Relaxed point defects in ScTi2N (Cmmm)

Each is one defect in a periodic cell, named by the atoms that it adds and removes. Nearby atoms may have rearranged, and its site needn't be the most stable one. Unless it was free, the lattice is the bulk crystal's, which may come from another functional.

One interstitial C atom (CN16Sc16Ti32), relaxed in PBEsol with the lattice free:
65
Lattice="-0.0341 8.6083 -6.0243 0.0341 -8.6083 -6.0244 -9.114 0.0357 6.0244" pbc="T T T"
N -2.271 0.008 -9.04
Ti -2.272 -1.372 -7.552
Ti 0.018 -5.655 -7.536
Ti 0.003 -2.924 -7.549
Ti -2.254 1.375 -7.499
Ti -0.038 5.681 -7.523
Sc 0.024 -8.587 -6.028
Sc -2.274 -4.292 -6.028
N -0.01 -4.283 -6.028
N -2.182 -0.097 -6.028
N -6.829 0.067 -6.028
Sc -4.529 0.089 -6.028
C -3.431 2.183 -6.028
Sc -2.333 4.278 -6.028
N -0.032 4.3 -6.028
Ti -2.254 1.375 -4.558
Ti -4.607 2.992 -4.558
Ti -2.253 -7.222 -4.516
Ti 0.018 -5.655 -4.521
Ti -4.54 -5.628 -4.516
Ti -4.554 -2.89 -4.533
Ti 0.003 -2.924 -4.508
Ti -2.272 -1.372 -4.505
Ti -6.824 -1.315 -4.534
Ti -6.88 1.418 -4.519
Ti -4.589 5.739 -4.505
Ti -0.038 5.681 -4.534
Ti -2.307 7.257 -4.533
Sc -4.517 -8.567 -3.019
Sc -2.276 -4.282 -3.019
N 0.006 -4.291 -3.012
Sc -6.836 -4.24 -3.024
N -4.557 -4.249 -3.016
Sc -9.106 0.034 -3.024
N -6.833 0.05 -3.021
Sc -4.551 0.041 -3.013
N -2.271 0.008 -3.016
Sc -2.31 4.326 -3.013
N -0.028 4.317 -3.021
Sc -6.87 4.368 -3.009
N -4.591 4.359 -3.016
Ti -6.846 -7.19 -1.513
Ti -4.573 -5.617 -1.475
Ti -4.555 -2.869 -1.528
Ti -2.273 -1.351 -1.499
Ti -6.83 -1.318 -1.525
Ti -6.845 1.413 -1.511
Ti -2.287 1.387 -1.517
Ti -9.096 2.985 -1.513
Ti -4.574 2.98 -1.517
Ti -4.588 5.718 -1.499
Ti -6.858 7.293 -1.499
Sc -6.871 -4.218 -0.004
N -4.645 -4.144 -0.004
Sc -9.07 0.012 -0.004
N -6.817 0.041 -0.004
Sc -4.553 0.05 -0.004
N -2.279 0.03 -0.004
Sc -6.851 4.346 -0.004
N -4.582 4.336 -0.004
Ti -6.83 -1.318 1.516
Ti -6.845 1.413 1.503
Ti -9.096 2.985 1.505
Sc -9.106 0.034 3.015
N -6.833 0.05 3.013
